Relaxed structures from a DFT study of interstitial Cl in amorphous In-Zn oxide (In:Zn = 5:1)

They can include metastable forms and reference structures, such as a clean host or a free molecule. Learned potentials proposed many of the starting structures, and made any amorphous part.

A periodic cell (ClIn60O102Zn12, charge -1), relaxed in r2SCAN:
175
Lattice="13.2382 0 0 0 13.2382 0 0 0 13.2382" pbc="T T T"
In 10.209 10.24 0.071
O 7.469 2.079 0.195
Zn 7.33 8.122 0.278
O 12.059 8.929 0.297
O 3.88 11.876 0.277
In 0.006 12.241 0.316
In 11.198 1.773 0.379
Zn 8.103 0.154 0.51
O 5.91 6.72 0.526
In 5.431 1.869 0.627
O 1.891 8.53 0.844
In 4.025 7.609 0.889
In 5.766 11.107 0.85
O 10.261 3.509 1.014
O 2.684 6.014 1.009
O 10.749 6.254 0.985
In 2.603 10.47 1.133
O 11.399 11.536 1.125
O 6.171 13.168 1.077
O 1.529 3.336 1.207
In 3.44 4.19 1.382
O 9.584 0.836 1.627
O 4.482 9.602 1.631
O 12.57 0.822 1.751
In 1.523 1.389 1.766
O 7.941 4.819 1.758
In 0.929 6.969 1.783
O 3.763 2.118 1.941
O 0.815 11.113 1.947
In 8.416 2.745 2.111
O 13.18 5.225 2.128
Zn 9.705 7.392 2.116
O 10.03 9.358 2.054
O 7.796 7.899 2.262
In 12.176 9.797 2.26
O 7.24 11.297 2.385
In 11.161 4.677 2.516
In 6.536 6.133 2.542
In 11.001 12.906 2.746
O 6.525 2.023 2.873
O 4.779 7.331 2.978
O 4.601 4.661 3.191
O 12.971 8.127 3.241
In 8.281 9.765 3.28
In 6.305 13.077 3.259
O 1.667 0.307 3.486
O 9.683 3.404 3.72
O 10.217 6.229 3.662
O 12.125 11.385 3.745
In 4.616 2.665 3.826
In 4.646 9.329 3.776
O 2.52 9.798 3.806
O 12.366 3.464 3.867
O 1.942 6.468 3.917
In 1.065 11.527 4.001
In 0.793 4.62 4.082
O 4.95 11.376 4.217
O 10.208 0.508 4.445
O 4.672 0.723 4.518
O 9.508 10.868 4.545
In 3.928 6.181 4.555
O 6.717 9.361 4.647
O 2.236 3.184 4.746
O 6.896 5.859 4.737
In 1.238 8.398 4.703
In 8.886 4.975 4.849
In 11.109 2.275 4.937
Zn 11.51 6.831 4.994
O 7.234 13.044 5.168
Zn 3.732 12.41 5.328
In 1.42 1.197 5.371
In 11.346 10.272 5.414
O 0.241 10.101 5.516
Zn 6.609 7.652 5.636
O 4.555 7.964 5.576
O 13.076 5.815 5.67
O 12.685 1.135 5.843
O 1.912 12.268 5.794
In 9.239 12.521 5.801
O 5.004 3.086 5.935
O 10.834 8.367 5.868
In 6.332 11.1 5.868
O 7.967 3.41 5.971
Zn 6.369 4.444 6.215
In 5.831 1.097 6.28
O 10.206 5.566 6.345
O 3.436 5.547 6.599
O 1.788 8.122 6.704
In 3.054 3.475 6.847
O 4.979 12.476 6.935
O 2.734 1.455 7.017
O 10.926 2.845 6.987
O 7.812 7.86 7.045
O 11.146 11.721 6.965
O 8.027 11.295 7.147
In 1.405 6.188 7.197
In 11.954 4.662 7.261
In 3.675 8.783 7.346
In 0.844 11.024 7.304
O 0.994 4.125 7.432
O 9.56 0.597 7.491
In 9.811 7.335 7.454
O 5.474 9.868 7.501
In 8.838 2.58 7.603
In 11.796 0.612 7.681
O 6.399 5.179 7.947
O 6.918 1.365 7.986
O 11.811 6.639 8.219
O 0.401 12.875 8.159
In 7.511 9.498 8.277
O 2.645 10.53 8.321
O 12.783 9.725 8.377
In 4.592 5.677 8.734
In 7.991 12.872 8.707
In 2.238 0.496 8.781
O 9.613 9.036 8.777
In 10.919 10.621 8.768
In 4.733 11.438 8.848
O 3.981 7.615 9.002
O 3.383 4.002 9.065
O 9.152 6.268 9.332
O 12.241 4.158 9.364
O 1.222 6.305 9.372
In 12.922 7.955 9.437
O 8.921 3.284 9.548
O 6.759 11.322 9.516
O 4.183 0.102 9.627
In 1.142 4.082 9.58
Zn 5.738 1.254 9.708
In 7.5 5.016 9.727
O 9.543 11.885 9.713
O 11.66 1.115 9.779
Zn 11.046 5.791 9.971
O 1.607 2.074 10.057
O 7.141 8.717 10.208
O 5.91 3.083 10.326
In 2.117 10.44 10.512
O 1.738 12.57 10.542
O 7.427 0.537 10.582
In 10.945 3.051 10.596
O 5.711 6.06 10.564
O 4.205 10.285 10.579
In 9.164 7.885 10.694
In 5.158 8.303 10.675
O 11.396 7.565 10.864
O 1.131 8.614 10.86
Cl 12.118 10.901 11.005
In 3.949 3.336 11.129
In 0.212 1.025 11.167
In 10.245 13.093 11.183
In 7.71 10.817 11.274
In 7.79 2.431 11.376
In 2.044 6.706 11.399
O 2.085 4.53 11.519
O 10.715 4.862 11.639
O 9.407 9.693 11.594
O 7.725 4.511 11.817
O 9.816 1.788 11.879
O 3.738 7.672 12.031
In 3.202 13.037 11.977
O 4.277 1.505 12.114
O 12.626 2.796 12.203
O 11.956 0.149 12.356
Zn 6.044 5.355 12.407
O 8.641 7.124 12.564
O 1.403 10.837 12.571
O 8.908 12.059 12.616
O 0.338 6.423 12.74
Zn 11.658 7.065 12.724
Zn 0.494 9.096 12.663
O 6.621 9.794 12.769
O 1.462 0.511 13.071
O 4.814 3.945 13.058
In 0.426 4.372 13.08
In 9.236 5.159 13.141

A periodic cell (ClIn60O102Zn12, charge -1), relaxed in HSE06:
175
Lattice="13.2382 0 0 0 13.2382 0 0 0 13.2382" pbc="T T T"
In 10.223 10.249 0.06
O 7.436 2.076 0.18
Zn 7.328 8.116 0.275
O 12.067 8.952 0.291
In 13.227 12.218 0.287
In 11.175 1.786 0.364
O 3.85 11.858 0.356
Zn 8.091 0.159 0.507
O 5.911 6.709 0.525
In 5.406 1.839 0.58
O 1.899 8.508 0.839
In 4.032 7.591 0.872
In 5.745 11.101 0.884
O 10.252 3.516 1.015
O 10.746 6.247 0.979
O 2.71 6.002 1.06
O 11.393 11.549 1.119
O 6.159 13.161 1.084
O 1.556 3.322 1.18
In 2.586 10.436 1.199
In 3.459 4.175 1.402
O 9.577 0.844 1.613
O 4.481 9.57 1.631
O 12.527 0.855 1.747
O 7.923 4.82 1.735
In 1.434 1.41 1.791
In 0.956 6.95 1.805
O 3.815 2.134 1.949
O 0.795 11.131 1.943
O 10.031 9.371 2.04
In 8.419 2.76 2.098
Zn 9.719 7.394 2.121
O 13.191 5.221 2.154
O 7.809 7.907 2.263
In 12.171 9.805 2.252
O 7.233 11.299 2.392
In 11.163 4.675 2.512
In 6.558 6.151 2.545
In 11.002 12.925 2.733
O 6.595 1.995 2.907
O 4.793 7.316 2.981
O 4.596 4.647 3.219
O 13.013 8.163 3.21
In 8.286 9.776 3.273
In 6.326 13.071 3.261
O 1.604 0.338 3.495
O 9.672 3.411 3.715
O 10.231 6.22 3.66
O 12.108 11.382 3.735
In 4.729 2.653 3.8
In 4.654 9.313 3.773
O 2.516 9.817 3.759
O 12.339 3.473 3.875
O 1.93 6.477 3.942
In 1.038 11.546 3.994
In 0.757 4.633 4.121
O 4.955 11.347 4.22
O 10.232 0.5 4.444
O 4.698 0.712 4.495
In 3.916 6.184 4.545
O 6.73 9.359 4.639
O 9.503 10.854 4.562
O 6.927 5.858 4.733
In 1.251 8.426 4.686
O 2.154 3.192 4.784
In 11.096 2.281 4.948
In 8.902 4.972 4.861
Zn 11.476 6.823 5.037
O 7.241 13.02 5.164
Zn 3.736 12.404 5.308
In 1.391 1.204 5.391
In 11.349 10.282 5.413
O 0.246 10.116 5.514
Zn 6.631 7.652 5.631
O 4.555 7.967 5.564
O 13.065 5.821 5.699
O 1.908 12.271 5.767
In 9.24 12.521 5.792
O 12.666 1.159 5.885
O 5.008 3.053 5.924
O 10.85 8.39 5.894
In 6.338 11.084 5.863
O 7.992 3.426 5.986
Zn 6.376 4.418 6.224
In 5.83 1.062 6.274
O 10.2 5.613 6.347
O 3.443 5.528 6.58
O 1.816 8.114 6.67
In 3.041 3.47 6.814
O 4.986 12.451 6.907
O 2.691 1.468 7.028
O 10.902 2.904 6.963
O 11.153 11.71 6.968
O 7.813 7.884 7.062
O 8.022 11.3 7.15
In 1.428 6.195 7.19
In 11.944 4.689 7.278
In 3.691 8.771 7.341
In 0.863 11.02 7.302
O 0.999 4.155 7.445
O 9.583 0.603 7.467
In 9.805 7.365 7.468
O 5.48 9.866 7.511
In 8.846 2.572 7.6
In 11.805 0.578 7.694
O 6.94 1.339 7.952
O 6.405 5.144 7.963
O 11.792 6.656 8.239
O 0.425 12.859 8.166
In 7.512 9.511 8.293
O 2.649 10.508 8.312
O 12.799 9.735 8.397
In 4.606 5.633 8.743
In 8.019 12.866 8.7
In 2.247 0.504 8.801
O 9.611 9.059 8.792
In 10.935 10.62 8.771
In 4.748 11.434 8.841
O 4.005 7.573 8.963
O 3.379 3.99 9.065
O 9.145 6.304 9.343
O 12.241 4.167 9.368
O 1.215 6.323 9.362
In 12.918 7.963 9.444
O 4.201 0.101 9.534
O 8.912 3.297 9.531
O 6.779 11.332 9.53
In 1.14 4.086 9.563
Zn 5.755 1.241 9.675
In 7.524 5.04 9.728
O 9.601 11.925 9.684
O 11.67 1.138 9.769
Zn 11.04 5.808 9.983
O 1.587 2.075 10.064
O 7.127 8.727 10.221
O 5.876 3.046 10.354
O 7.463 0.56 10.548
O 5.728 6.053 10.549
O 4.211 10.247 10.548
In 2.137 10.44 10.508
In 10.932 3.06 10.578
In 5.143 8.266 10.638
O 1.775 12.567 10.564
In 9.169 7.906 10.703
O 11.404 7.573 10.876
O 1.14 8.624 10.856
Cl 12.122 10.899 11.02
In 3.92 3.294 11.123
In 0.186 1.054 11.168
In 10.227 13.104 11.191
In 7.684 10.805 11.296
In 7.779 2.44 11.366
In 2.029 6.704 11.379
O 2.072 4.53 11.495
O 10.684 4.849 11.623
O 9.393 9.709 11.603
O 7.723 4.51 11.805
O 9.813 1.799 11.863
O 3.742 7.619 12.01
O 4.215 1.46 12.111
In 3.122 13.007 12.088
O 12.617 2.808 12.216
O 11.947 0.156 12.344
Zn 6.025 5.332 12.399
O 8.649 7.131 12.558
O 1.429 10.845 12.585
O 8.896 12.07 12.597
O 0.356 6.403 12.746
Zn 11.678 7.074 12.74
Zn 0.517 9.102 12.668
O 6.636 9.823 12.812
O 4.779 3.923 13.033
O 1.406 0.517 13.108
In 0.46 4.36 13.064
In 9.232 5.167 13.131

A periodic cell (In60O102Zn12), relaxed in r2SCAN:
174
Lattice="13.2382 0 0 0 13.2382 0 0 0 13.2382" pbc="T T T"
O 3.845 11.738 0.008
In 10.064 10.175 0.109
O 7.411 2.053 0.171
O 11.968 8.932 0.241
In 11.138 1.746 0.327
Zn 7.344 8.068 0.308
In 13.141 12.239 0.264
O 5.916 6.71 0.521
Zn 7.969 0.116 0.575
In 5.379 1.908 0.649
O 1.784 8.526 0.787
In 5.7 11.084 0.805
In 4.038 7.626 0.885
In 2.509 10.468 0.932
O 10.253 3.499 1.008
O 2.686 6.059 1.028
O 10.753 6.237 1.032
O 1.414 3.372 1.143
O 11.303 11.5 1.089
O 6.01 13.157 1.084
In 3.354 4.201 1.349
O 9.517 0.816 1.578
O 12.489 0.755 1.615
O 4.368 9.639 1.615
In 1.448 1.405 1.682
O 7.93 4.822 1.727
In 0.927 6.959 1.805
O 3.669 2.158 1.927
O 0.788 11.103 1.878
In 8.388 2.75 2.09
O 9.992 9.321 2.067
Zn 9.678 7.346 2.169
In 12.161 9.785 2.202
O 13.149 5.302 2.288
O 7.776 7.864 2.292
O 7.191 11.302 2.33
In 11.161 4.637 2.531
In 6.5 6.097 2.549
In 10.927 12.859 2.697
O 6.459 2.038 2.817
O 4.774 7.366 2.97
O 4.57 4.688 3.162
In 6.209 13.07 3.244
O 12.893 8.143 3.32
In 8.22 9.767 3.255
O 1.58 0.334 3.414
O 9.668 3.407 3.71
O 10.232 6.199 3.717
O 12.129 11.367 3.688
In 4.545 2.692 3.813
O 12.403 3.351 3.797
In 4.578 9.36 3.766
O 2.463 9.818 3.864
O 1.913 6.516 3.97
In 1.052 11.537 3.95
In 0.76 4.614 4.12
O 4.898 11.4 4.219
O 10.173 0.506 4.375
O 4.632 0.751 4.513
In 3.906 6.207 4.542
O 9.488 10.902 4.459
O 6.672 9.385 4.634
O 2.242 3.196 4.721
O 6.885 5.861 4.739
Zn 11.664 7.015 4.751
In 1.215 8.432 4.768
In 11.099 2.25 4.896
In 8.883 4.962 4.879
O 7.196 13.045 5.127
In 1.383 1.22 5.31
In 11.31 10.29 5.343
Zn 3.702 12.452 5.364
Zn 6.582 7.671 5.613
O 4.508 7.996 5.569
O 0.189 10.121 5.588
O 13.006 5.813 5.652
O 1.863 12.308 5.749
In 9.204 12.536 5.733
O 12.654 1.084 5.782
O 10.848 8.366 5.815
O 4.99 3.104 5.917
O 7.912 3.335 5.921
In 6.293 11.115 5.86
In 5.853 1.137 6.245
Zn 6.366 4.452 6.197
O 10.017 5.454 6.532
O 3.431 5.552 6.594
In 3.051 3.474 6.823
O 1.716 8.133 6.785
O 10.936 2.835 6.947
O 11.167 11.705 6.918
O 4.975 12.514 6.937
O 2.72 1.453 6.965
O 7.795 7.864 7.026
O 8.028 11.288 7.104
In 11.892 4.704 7.223
In 1.386 6.171 7.179
In 3.643 8.807 7.345
In 0.791 11.129 7.305
O 9.534 0.617 7.397
O 0.988 4.111 7.386
In 9.813 7.348 7.394
O 5.468 9.884 7.501
In 11.754 0.673 7.637
In 8.841 2.622 7.581
O 6.411 5.155 7.944
O 6.916 1.35 7.982
O 11.84 6.727 8.161
In 7.506 9.501 8.248
O 0.359 12.965 8.177
O 2.623 10.575 8.254
In 8.042 12.858 8.64
In 2.256 0.532 8.743
In 4.591 5.664 8.701
O 9.632 9.06 8.712
In 10.926 10.642 8.715
O 12.893 9.998 8.832
In 4.735 11.456 8.839
O 3.998 7.606 8.967
O 3.393 3.976 9.056
O 12.222 4.232 9.327
O 1.237 6.279 9.361
O 9.198 6.342 9.361
In 12.972 7.961 9.402
O 8.916 3.349 9.526
In 1.134 4.063 9.527
O 6.784 11.365 9.511
O 9.679 11.944 9.635
O 4.203 0.125 9.652
O 11.575 1.215 9.688
Zn 5.794 1.251 9.658
In 7.547 5.104 9.702
O 1.547 2.054 10.034
Zn 11.08 5.838 9.96
O 7.169 8.749 10.217
O 5.912 3.037 10.363
In 2.065 10.424 10.424
O 7.681 0.576 10.534
In 10.93 3.093 10.549
O 5.726 6.073 10.536
O 4.171 10.234 10.496
O 1.715 12.552 10.453
In 5.146 8.285 10.644
In 9.256 7.975 10.681
O 11.453 7.607 10.854
O 1.153 8.567 10.852
In 0.083 0.901 10.987
In 3.935 3.325 11.116
In 9.925 13.17 11.213
In 7.664 10.727 11.265
In 7.768 2.502 11.384
In 2.038 6.676 11.422
O 9.594 9.871 11.431
O 2.056 4.504 11.488
O 10.8 4.903 11.67
O 7.745 4.59 11.808
O 9.805 1.882 11.898
In 3.144 13.093 11.892
O 3.745 7.647 12.03
O 12.565 2.661 12.132
O 11.86 13.086 12.079
O 4.209 1.537 12.153
Zn 6.012 5.358 12.384
O 1.173 10.816 12.423
O 8.789 7.258 12.593
Zn 0.392 9.035 12.594
Zn 11.629 7.018 12.723
O 8.734 12.014 12.652
O 0.311 6.359 12.752
O 6.627 9.735 12.794
In 0.344 4.293 12.909
O 1.393 0.47 13.018
O 4.771 3.976 13.045
In 9.257 5.189 13.145
